Relaxed point defects in Zr2ON2 (C2/m)

Each is one defect in a periodic cell, named by the atoms that it adds and removes. Nearby atoms may have rearranged, and its site needn't be the most stable one. Unless it was free, the lattice is the bulk crystal's, which may come from another functional.

One interstitial Cu atom (CuN30O15Zr30, charge -1), loosely relaxed in r2SCAN:
76
Lattice="5.353 1.648 8.105 1.4864 6.592 -8.0986 -6.8394 8.24 -0.0064" pbc="T T T"
Zr -2.882 11.533 -7.057
Zr 0.743 8.277 -6.568
N -4.097 13.156 -5.823
N 0.497 6.612 -5.334
N 0.479 9.917 -5.338
O -1.945 8.259 -5.01
O -1.998 11.514 -5.04
Zr 2.512 6.595 -4.293
Zr -4.307 11.527 -4.291
Zr -1.237 13.189 -3.857
Zr -1.05 6.591 -3.838
Zr -1.073 9.898 -3.847
O 3.396 8.26 -3.129
O -3.384 9.908 -3.099
O -3.433 13.167 -3.128
N 0.981 3.268 -2.791
N 0.966 6.575 -2.796
N 0.984 9.929 -2.812
N -1.29 4.918 -2.318
N -1.277 8.268 -2.315
N -1.317 11.538 -2.335
N -1.462 14.829 -2.241
Zr 0.718 4.911 -1.563
Zr 0.761 8.263 -1.624
Zr -6.137 9.835 -1.608
Zr 0.711 11.598 -1.603
Zr -2.467 6.598 -1.078
Zr 4.376 8.217 -1.065
Zr -2.497 9.889 -1.084
Zr -2.464 13.198 -1.054
N 2.421 8.232 -0.36
N 2.41 4.929 -0.308
N -4.443 6.593 -0.327
N -4.452 9.875 -0.309
N 2.398 11.569 -0.315
O -0.016 3.294 -0.019
O 0.026 6.59 -0.007
O 6.784 8.237 -0.019
O 0.065 9.881 0.003
O -0.086 13.191 -0.034
N -2.412 4.957 0.273
N 4.394 6.597 0.338
N -2.419 8.242 0.289
N 4.405 9.901 0.284
N -2.424 11.502 0.28
Zr 2.445 3.293 1.043
Zr 2.439 6.614 1.041
Zr -4.395 8.234 1.042
Zr 2.438 9.876 1.021
Zr -0.618 8.239 1.427
Zr -0.728 5 1.572
Zr 6.056 6.573 1.6
Zr -0.74 11.479 1.573
N 1.438 8.243 2.209
N 1.265 1.675 2.287
N 1.298 4.954 2.305
N 1.289 11.535 2.301
N -1.031 6.649 2.752
N -1.03 9.823 2.751
N -1.007 13.146 2.782
O 3.368 3.314 3.057
O 3.418 6.574 3.105
O -3.63 8.236 3.082
Zr 1.051 3.317 3.803
Zr 1.218 6.609 3.832
Zr 1.208 9.881 3.824
Cu -0.753 8.233 4.035
Zr -2.721 9.87 4.235
Zr 4.276 4.922 4.27
O 1.973 4.924 5.011
O 2.122 8.246 4.985
N -0.473 6.658 5.316
N -0.482 9.833 5.313
N 4.031 3.286 5.769
Zr -0.891 8.242 6.641
Zr 2.882 4.946 7.036

One interstitial Cu atom (CuN60O30Zr60, charge +1), relaxed in r2SCAN:
151
Lattice="-5.353 8.24 -8.105 -5.353 -8.24 -8.105 -13.6787 0 -0.0128" pbc="T T T"
N -19.961 0.015 -15.945
Zr -21.925 0.002 -15.165
Zr -18.272 -0.014 -14.66
N -9.412 -1.644 -13.891
N -16.256 -0.006 -13.887
N -9.427 1.646 -13.902
N -18.534 1.661 -13.455
N -18.558 -1.65 -13.45
N -11.707 -0.011 -13.432
O -14.154 -1.654 -13.118
O -20.993 0.013 -13.147
O -14.133 1.629 -13.127
Zr -9.638 -3.296 -12.385
Zr -16.493 -1.649 -12.378
Zr -9.651 0 -12.371
Zr -16.466 1.635 -12.355
Zr -9.642 3.301 -12.367
Zr -13.266 -3.297 -11.979
Zr -20.125 -1.642 -11.988
Zr -13.27 -0.005 -11.954
Zr -20.117 1.662 -11.996
Zr -13.268 3.293 -11.96
O -8.778 -4.954 -11.204
O -15.608 -3.297 -11.223
O -8.778 -1.641 -11.204
O -15.594 -0.013 -11.199
O -8.763 1.655 -11.211
O -15.593 3.296 -11.199
O -8.775 4.943 -11.18
N -18.071 -4.953 -10.921
N -11.202 -3.298 -10.92
N -18.071 -1.646 -10.921
N -11.211 0.002 -10.9
N -18.053 1.652 -10.918
N -11.212 3.291 -10.893
N -18.037 4.941 -10.885
N -20.375 -3.297 -10.469
N -20.35 0.009 -10.465
N -13.496 -4.928 -10.412
N -13.496 -1.665 -10.413
N -13.5 1.634 -10.431
N -20.333 3.297 -10.439
N -13.492 4.943 -10.442
Zr -18.344 -6.605 -9.702
Zr -11.456 -4.936 -9.698
Zr -18.37 -3.299 -9.714
Zr -11.456 -1.661 -9.698
Zr -18.344 0.007 -9.702
Zr -11.485 1.648 -9.675
Zr -18.311 3.285 -9.67
Zr -11.485 4.941 -9.678
Zr -18.311 6.597 -9.669
Zr -14.664 -6.571 -9.16
Zr -7.84 -4.951 -9.195
Zr -14.732 -3.298 -9.241
Zr -7.841 -1.644 -9.195
Zr -14.664 -0.024 -9.161
Zr -7.832 1.651 -9.189
Zr -14.658 3.288 -9.179
Zr -7.85 4.943 -9.154
Zr -14.658 6.598 -9.179
N -16.7 -3.296 -8.466
N -16.637 -6.612 -8.431
N -9.783 -4.961 -8.386
N -9.784 -1.631 -8.386
N -16.638 0.02 -8.432
N -9.792 1.646 -8.386
N -16.62 3.292 -8.396
N -9.805 4.944 -8.373
N -16.62 6.596 -8.395
O -12.201 -6.575 -8.113
O -19.016 -4.96 -8.111
O -12.08 -3.296 -8.106
O -19.015 -1.633 -8.111
O -12.201 -0.017 -8.114
O -5.361 1.656 -8.117
O -12.21 3.285 -8.115
O -19.024 4.944 -8.115
O -12.211 6.601 -8.115
N -7.758 -6.597 -7.851
N -7.766 -3.297 -7.862
N -7.758 0.003 -7.851
N -14.657 -4.895 -7.777
N -14.656 -1.697 -7.778
N -14.608 1.631 -7.84
N -7.775 3.295 -7.834
N -14.608 4.943 -7.848
N -7.775 6.592 -7.834
Zr -16.721 -4.966 -7.124
Zr -9.72 -3.296 -7.062
Zr -16.722 -1.625 -7.125
Zr -16.572 1.647 -7.061
Zr -16.568 4.944 -7.064
Zr -9.697 -6.603 -7.04
Zr -9.697 0.012 -7.039
Zr -9.732 3.295 -7.041
Zr -9.732 6.594 -7.041
Zr -12.773 -5.008 -6.608
Zr -12.772 -1.581 -6.608
Zr -12.919 1.664 -6.557
Zr -6.069 3.299 -6.561
Zr -12.917 4.945 -6.568
Zr -6.069 6.591 -6.561
Zr -6.093 -6.604 -6.544
Cu -14.726 -3.293 -6.484
Zr -6.12 -3.295 -6.528
Zr -6.093 0.014 -6.543
N -10.844 -4.954 -5.764
N -4.107 -3.297 -5.795
N -10.843 -1.64 -5.765
N -4.074 0 -5.798
N -10.902 1.652 -5.781
N -4.06 3.291 -5.786
N -10.91 4.943 -5.787
N -13.181 -0.01 -5.35
N -6.36 -4.954 -5.323
N -13.154 -3.293 -5.341
N -6.359 -1.636 -5.323
N -6.353 1.661 -5.326
N -13.205 3.3 -5.345
N -6.35 4.945 -5.34
O -15.687 -4.901 -5.024
O -8.772 -3.296 -5.034
O -15.688 -1.692 -5.025
O -8.779 0.018 -5.021
O -15.639 1.633 -5.043
O -8.801 3.301 -5.012
O -15.649 4.943 -5.042
Zr -11.118 -3.296 -4.258
Zr -4.289 -1.655 -4.262
Zr -4.298 1.646 -4.267
Zr -11.141 3.296 -4.273
Zr -11.112 0.012 -4.25
Zr -7.914 -1.648 -3.855
Zr -14.764 -0.016 -3.892
Zr -14.772 3.287 -3.884
Zr -14.739 -3.298 -3.767
Zr -7.917 1.651 -3.848
O -10.24 -1.65 -3.093
O -3.409 -0.009 -3.107
O -10.241 1.659 -3.092
N -5.86 -1.648 -2.788
N -12.699 -0.009 -2.813
N -5.859 1.641 -2.795
N -14.997 1.637 -2.361
N -14.979 -1.65 -2.335
N -8.147 0.013 -2.326
Zr -6.132 -0.005 -1.57
Zr -2.479 -0.007 -1.084
N -4.439 0.001 -0.282
O -0.008 -0.009 -0.012

One interstitial Cu atom (CuN60O30Zr60, charge +3), relaxed in r2SCAN:
151
Lattice="-5.353 8.24 -8.105 -5.353 -8.24 -8.105 -13.6787 0 -0.0128" pbc="T T T"
N -19.964 0.005 -15.956
Zr -21.918 0.014 -15.151
Zr -18.256 0.004 -14.694
N -9.418 -1.634 -13.871
N -16.251 -0.011 -13.919
N -9.425 1.694 -13.861
N -18.532 1.64 -13.456
N -18.552 -1.617 -13.437
N -11.699 0.03 -13.426
O -14.177 1.626 -13.164
O -14.146 -1.645 -13.144
O -21.009 0.018 -13.126
Zr -9.646 -3.289 -12.353
Zr -16.465 -1.639 -12.388
Zr -9.626 -0.009 -12.369
Zr -16.526 1.628 -12.398
Zr -9.349 3.252 -12.338
Zr -13.257 -3.289 -11.981
Zr -20.115 -1.639 -11.965
Zr -13.279 -0.012 -11.969
Zr -13.531 3.255 -11.986
Zr -20.05 1.624 -11.95
O -8.758 -4.933 -11.189
O -15.61 -3.29 -11.208
O -8.758 -1.645 -11.191
O -15.58 0.015 -11.222
O -8.726 1.628 -11.167
O -15.647 3.276 -11.214
O -8.575 4.954 -11.221
N -11.128 3.449 -10.974
N -18.03 -4.965 -10.919
N -11.207 -3.292 -10.897
N -18.03 -1.617 -10.92
N -11.202 0.024 -10.908
N -18.046 1.641 -10.891
N -18.049 4.951 -10.887
N -13.488 -4.942 -10.462
N -13.488 -1.637 -10.464
N -13.483 1.684 -10.466
N -20.304 -3.288 -10.438
N -20.327 -0.009 -10.431
N -20.307 3.274 -10.436
N -13.572 4.951 -10.445
Zr -18.253 -3.29 -9.77
Zr -11.447 1.682 -9.751
Zr -18.326 -6.582 -9.655
Zr -11.48 -4.947 -9.683
Zr -11.48 -1.636 -9.684
Zr -18.322 0.002 -9.659
Zr -18.312 3.297 -9.667
Zr -18.313 6.606 -9.667
Zr -11.594 4.947 -9.486
Zr -14.663 -6.594 -9.196
Zr -7.834 -4.937 -9.178
Zr -14.649 -3.292 -9.213
Zr -7.834 -1.641 -9.179
Zr -14.661 0.017 -9.199
Zr -14.697 3.311 -9.156
Zr -7.781 4.952 -9.153
Zr -14.696 6.59 -9.157
Zr -7.782 1.641 -9.141
N -16.619 -6.583 -8.391
N -9.792 -4.941 -8.402
N -16.618 -3.288 -8.412
N -9.793 -1.635 -8.402
N -16.618 0.006 -8.391
N -9.783 1.675 -8.429
N -16.642 3.302 -8.366
N -9.773 4.951 -8.425
N -16.641 6.6 -8.366
O -12.18 -6.63 -8.158
O -12.18 0.055 -8.163
O -5.367 -8.192 -8.072
O -19.019 -4.927 -8.103
O -12.182 -3.29 -8.125
O -19.02 -1.648 -8.107
O -5.374 1.61 -8.072
O -12.205 3.316 -8.143
O -5.374 4.952 -8.104
O -12.205 6.586 -8.146
N -14.589 -4.94 -7.873
N -14.587 -1.639 -7.877
N -14.61 1.658 -7.852
N -7.766 -6.566 -7.804
N -7.778 -3.288 -7.815
N -7.766 -0.013 -7.803
N -7.758 3.299 -7.825
N -14.614 4.95 -7.823
N -7.759 6.605 -7.827
Zr -9.763 -6.6 -7.087
Zr -16.534 -4.932 -7.086
Zr -9.765 -3.287 -7.074
Zr -16.529 -1.644 -7.087
Zr -9.764 0.023 -7.086
Zr -9.717 3.305 -7.056
Zr -9.718 6.598 -7.057
Zr -16.564 1.648 -7.044
Zr -16.578 4.952 -7.026
Zr -5.951 -3.286 -6.775
Zr -12.912 -4.942 -6.574
Zr -12.915 -1.634 -6.573
Zr -12.905 1.661 -6.586
Zr -6.109 -6.549 -6.48
Zr -6.102 -0.021 -6.484
Zr -6.071 3.297 -6.542
Zr -12.961 4.953 -6.487
Zr -6.072 6.608 -6.545
N -10.917 -4.965 -5.807
N -3.987 -3.288 -5.77
N -10.921 -1.613 -5.808
N -4.066 -0.023 -5.762
N -10.899 1.673 -5.814
N -4.064 3.296 -5.766
N -10.914 4.952 -5.809
N -13.178 -3.289 -5.353
N -13.18 0.024 -5.352
N -6.463 -4.777 -5.293
N -6.438 -1.79 -5.287
N -6.348 1.636 -5.321
N -13.196 3.285 -5.33
N -6.343 4.954 -5.331
O -8.826 0.032 -5.055
O -15.582 -4.964 -5.026
O -8.976 -3.284 -5
O -15.58 -1.615 -5.029
O -15.648 1.648 -5.023
O -8.793 3.307 -5.037
O -15.63 4.951 -5.026
Zr -11.18 -3.289 -4.302
Zr -11.172 0.035 -4.291
Zr -4.274 1.674 -4.26
Zr -11.112 3.301 -4.281
Zr -4.015 -1.592 -4.247
Cu -6.092 -3.293 -4.084
Zr -8.175 -1.594 -3.883
Zr -7.925 1.67 -3.862
Zr -14.76 3.3 -3.86
Zr -14.688 -3.285 -3.831
Zr -14.7 0.038 -3.846
O -10.293 -1.614 -3.107
O -3.374 0.034 -3.066
O -10.227 1.646 -3.116
N -5.772 -1.795 -2.865
N -12.696 0.021 -2.787
N -5.851 1.633 -2.803
N -8.129 -0.025 -2.361
N -14.954 -1.612 -2.332
N -14.977 1.673 -2.325
Zr -6.092 -0.029 -1.645
Zr -2.434 0.022 -1.041
N -4.431 -0.012 -0.324

One interstitial Cu atom (CuN60O30Zr60, atomic moments summing to 0.7 μB), relaxed in r2SCAN:
151
Lattice="-5.353 8.24 -8.105 -5.353 -8.24 -8.105 -13.6787 0 -0.0128" pbc="T T T"
O -10.726 -0.007 -16.201
N -19.951 0.001 -15.937
Zr -21.911 -0.001 -15.162
Zr -18.261 0.01 -14.654
N -9.417 -1.649 -13.892
N -16.254 0.003 -13.873
N -9.415 1.632 -13.895
N -18.536 -1.647 -13.438
N -11.707 0.01 -13.418
N -18.539 1.661 -13.434
O -14.156 -1.649 -13.107
O -20.981 -0.001 -13.143
O -14.146 1.643 -13.12
Zr -9.627 -3.298 -12.371
Zr -16.482 -1.648 -12.357
Zr -9.626 0.001 -12.37
Zr -16.473 1.643 -12.365
Zr -9.658 3.279 -12.377
Zr -20.095 -1.649 -11.976
Zr -20.104 1.642 -11.967
Zr -13.271 -3.299 -11.948
Zr -13.272 0 -11.949
Zr -13.24 3.279 -11.943
O -8.751 -4.94 -11.201
O -15.596 -3.296 -11.189
O -8.742 -1.649 -11.213
O -15.596 -0.002 -11.19
O -8.751 1.642 -11.201
O -15.557 3.27 -11.19
O -8.788 4.924 -11.196
N -18.037 -4.957 -10.899
N -11.191 -3.308 -10.902
N -18.041 -1.65 -10.894
N -11.191 0.007 -10.902
N -18.037 1.658 -10.899
N -11.203 3.283 -10.888
N -18.004 4.994 -10.885
N -20.322 -3.3 -10.46
N -20.323 0.004 -10.46
N -13.483 -4.929 -10.424
N -13.481 -1.648 -10.428
N -13.484 1.632 -10.425
N -20.34 3.297 -10.446
N -13.471 4.922 -10.426
Zr -18.315 -6.623 -9.705
Zr -11.472 -4.941 -9.659
Zr -18.315 -3.306 -9.678
Zr -11.445 -1.65 -9.715
Zr -18.316 0.008 -9.679
Zr -11.472 1.64 -9.66
Zr -18.313 3.327 -9.707
Zr -11.471 4.934 -9.663
Zr -18.406 6.592 -9.556
Zr -14.647 -6.587 -9.163
Zr -7.821 -4.955 -9.178
Zr -14.665 -3.296 -9.17
Zr -7.804 -1.649 -9.194
Zr -14.666 -0.003 -9.171
Zr -7.821 1.657 -9.177
Zr -14.647 3.288 -9.163
Zr -14.637 6.591 -9.171
Zr -7.843 4.961 -9.15
N -16.624 -6.599 -8.402
N -9.776 -4.946 -8.389
N -16.625 -3.298 -8.394
N -9.76 -1.648 -8.439
N -16.626 0.002 -8.395
N -9.776 1.649 -8.39
N -16.624 3.303 -8.403
N -9.796 4.945 -8.365
N -16.616 6.592 -8.409
O -12.192 -6.583 -8.101
O -19.032 -4.955 -8.126
O -12.172 -3.29 -8.117
O -19.021 -1.649 -8.12
O -12.172 -0.006 -8.118
O -19.03 1.658 -8.126
O -12.193 3.285 -8.102
O -5.373 4.95 -8.098
O -12.203 6.591 -8.108
N -7.749 -3.295 -7.851
N -7.748 -0.003 -7.85
N -7.768 -6.592 -7.826
N -14.6 -4.938 -7.825
N -14.608 -1.648 -7.819
N -14.6 1.64 -7.825
N -7.769 3.293 -7.824
N -14.598 4.941 -7.833
N -7.785 6.59 -7.776
Zr -16.577 -4.951 -7.064
Zr -9.701 -3.277 -7.067
Zr -16.586 -1.648 -7.057
Zr -9.702 -0.019 -7.064
Zr -16.577 1.655 -7.065
Zr -16.558 4.946 -7.057
Zr -9.724 -6.583 -7.037
Zr -9.724 3.286 -7.037
Zr -9.741 6.591 -7.02
Zr -12.818 -1.646 -6.672
Zr -6.074 -6.597 -6.555
Zr -6.074 -3.303 -6.551
Zr -6.074 0.008 -6.551
Zr -6.072 3.301 -6.556
Zr -12.91 -4.911 -6.521
Zr -12.909 1.619 -6.522
Zr -12.908 4.936 -6.549
Zr -6.1 6.593 -6.5
N -10.777 -1.648 -5.857
N -10.883 -4.941 -5.781
N -4.074 -3.318 -5.79
N -4.074 0.02 -5.789
N -10.882 1.646 -5.78
N -4.061 3.31 -5.79
N -10.901 4.939 -5.768
N -6.342 -4.953 -5.327
N -13.225 -3.243 -5.345
N -6.335 -1.647 -5.333
N -13.221 -0.047 -5.344
N -6.342 1.659 -5.327
N -13.186 3.286 -5.329
N -6.353 4.935 -5.313
O -15.668 -4.97 -5.038
O -8.757 -3.316 -5.019
O -15.785 -1.649 -5.001
O -8.756 0.018 -5.019
O -15.668 1.674 -5.038
O -8.794 3.301 -5.013
O -15.628 4.945 -5.038
Zr -10.964 -3.316 -4.264
Zr -4.314 -1.649 -4.277
Zr -10.964 0.022 -4.262
Zr -4.305 1.664 -4.271
Zr -11.119 3.302 -4.26
Cu -12.935 -1.642 -4.061
Zr -14.905 -3.317 -3.859
Zr -14.908 0.021 -3.859
Zr -14.75 3.301 -3.862
Zr -7.877 -1.65 -3.833
Zr -7.886 1.663 -3.838
O -10.085 -1.648 -3.122
O -3.436 0.018 -3.09
O -10.201 1.674 -3.084
N -5.856 -1.651 -2.776
N -12.645 -0.05 -2.776
N -5.849 1.655 -2.782
N -15.094 -1.647 -2.265
N -8.118 0.02 -2.32
N -14.988 1.645 -2.342
Zr -6.117 0.005 -1.559
Zr -2.491 -0.021 -1.044
N -4.443 -0.003 -0.259

One interstitial Cu atom (CuN60O30Zr60, charge +2, atomic moments summing to 0.9 μB), relaxed in r2SCAN:
151
Lattice="-5.353 8.24 -8.105 -5.353 -8.24 -8.105 -13.6787 0 -0.0128" pbc="T T T"
N -19.961 -0.002 -15.952
Zr -21.917 0.008 -15.149
Zr -18.259 -0.002 -14.681
N -9.414 -1.642 -13.871
N -16.253 -0.016 -13.911
N -9.411 1.671 -13.868
N -18.547 -1.63 -13.432
N -11.7 0.02 -13.427
N -18.531 1.639 -13.449
O -14.142 -1.65 -13.139
O -20.992 0.005 -13.128
O -14.183 1.621 -13.15
Zr -9.644 -3.294 -12.355
Zr -16.467 -1.646 -12.381
Zr -9.631 -0.013 -12.364
Zr -16.514 1.624 -12.391
Zr -9.41 3.245 -12.347
Zr -13.255 -3.296 -11.974
Zr -20.11 -1.646 -11.963
Zr -13.268 -0.015 -11.965
Zr -20.061 1.624 -11.95
Zr -13.483 3.244 -11.978
O -8.757 -4.941 -11.19
O -15.597 -3.296 -11.209
O -8.757 -1.65 -11.19
O -15.585 0.003 -11.212
O -8.717 1.622 -11.176
O -15.632 3.272 -11.21
O -8.602 4.945 -11.218
N -18.03 -4.963 -10.912
N -11.204 -3.298 -10.893
N -18.031 -1.633 -10.912
N -11.198 0.015 -10.9
N -18.043 1.635 -10.891
N -11.132 3.393 -10.92
N -18.044 4.944 -10.889
N -13.486 -4.948 -10.456
N -13.485 -1.643 -10.457
N -13.487 1.668 -10.459
N -20.312 -3.296 -10.438
N -20.324 -0.015 -10.432
N -20.308 3.275 -10.436
N -13.559 4.943 -10.444
Zr -18.318 -6.589 -9.66
Zr -11.478 -4.953 -9.679
Zr -18.272 -3.298 -9.744
Zr -11.478 -1.641 -9.679
Zr -18.318 -0.005 -9.662
Zr -11.453 1.68 -9.725
Zr -18.311 3.29 -9.669
Zr -18.313 6.597 -9.668
Zr -11.567 4.943 -9.508
Zr -14.66 -6.6 -9.192
Zr -7.832 -4.944 -9.177
Zr -14.65 -3.297 -9.206
Zr -7.833 -1.648 -9.177
Zr -14.66 0.007 -9.193
Zr -14.688 3.303 -9.158
Zr -7.788 4.944 -9.157
Zr -14.689 6.585 -9.158
Zr -7.791 1.637 -9.146
N -16.617 -6.589 -8.388
N -9.791 -4.947 -8.396
N -16.615 -3.296 -8.41
N -9.791 -1.643 -8.396
N -16.617 -0.001 -8.388
N -9.781 1.663 -8.413
N -16.636 3.297 -8.37
N -9.77 4.945 -8.404
N -16.636 6.593 -8.369
O -5.36 -8.209 -8.082
O -12.186 -6.622 -8.142
O -19.019 -4.932 -8.11
O -12.181 -3.295 -8.118
O -19.017 -1.659 -8.111
O -12.186 0.032 -8.143
O -5.361 1.618 -8.082
O -12.206 3.308 -8.127
O -5.366 4.945 -8.105
O -12.205 6.581 -8.128
N -14.589 -4.944 -7.865
N -14.589 -1.648 -7.867
N -7.765 -6.577 -7.812
N -7.777 -3.295 -7.823
N -7.764 -0.015 -7.811
N -14.608 1.65 -7.848
N -7.755 3.293 -7.827
N -14.612 4.944 -7.823
N -7.756 6.597 -7.827
Zr -9.753 -6.602 -7.077
Zr -16.536 -4.937 -7.077
Zr -9.757 -3.294 -7.066
Zr -16.536 -1.652 -7.079
Zr -9.753 0.013 -7.076
Zr -16.564 1.643 -7.044
Zr -9.714 3.298 -7.049
Zr -16.575 4.945 -7.03
Zr -9.715 6.593 -7.049
Zr -5.98 -3.293 -6.724
Zr -12.911 -4.947 -6.567
Zr -12.913 -1.641 -6.567
Zr -12.906 1.653 -6.576
Zr -6.094 -6.555 -6.499
Zr -6.092 -0.03 -6.5
Zr -6.069 3.291 -6.544
Zr -12.95 4.946 -6.496
Zr -6.069 6.604 -6.544
N -10.915 -4.965 -5.801
N -3.992 -3.296 -5.772
N -10.916 -1.625 -5.801
N -4.058 -0.019 -5.764
N -10.899 1.664 -5.805
N -4.061 3.292 -5.767
N -10.91 4.944 -5.799
N -6.426 -4.842 -5.313
N -13.18 -3.294 -5.347
N -6.418 -1.744 -5.312
N -13.181 0.014 -5.345
N -6.348 1.635 -5.323
N -13.193 3.282 -5.327
N -6.342 4.948 -5.33
O -15.593 -4.967 -5.026
O -8.945 -3.294 -5.001
O -15.594 -1.624 -5.026
O -8.828 0.026 -5.044
O -15.639 1.646 -5.025
O -8.789 3.3 -5.033
O -15.63 4.945 -5.026
Zr -11.166 -3.295 -4.295
Zr -11.161 0.024 -4.284
Zr -4.279 1.665 -4.259
Zr -11.114 3.295 -4.275
Zr -4.063 -1.595 -4.247
Cu -6.094 -3.298 -4.067
Zr -8.127 -1.597 -3.873
Zr -7.915 1.663 -3.859
Zr -14.757 3.294 -3.858
Zr -14.703 -3.295 -3.835
Zr -14.709 0.025 -3.846
O -10.278 -1.624 -3.103
O -3.366 0.027 -3.073
O -10.232 1.645 -3.107
N -5.782 -1.748 -2.815
N -12.692 0.01 -2.787
N -5.846 1.631 -2.796
N -8.135 -0.02 -2.353
N -14.956 -1.625 -2.331
N -14.972 1.665 -2.327
Zr -6.1 -0.034 -1.62
Zr -2.44 0.011 -1.043
N -4.429 -0.013 -0.309
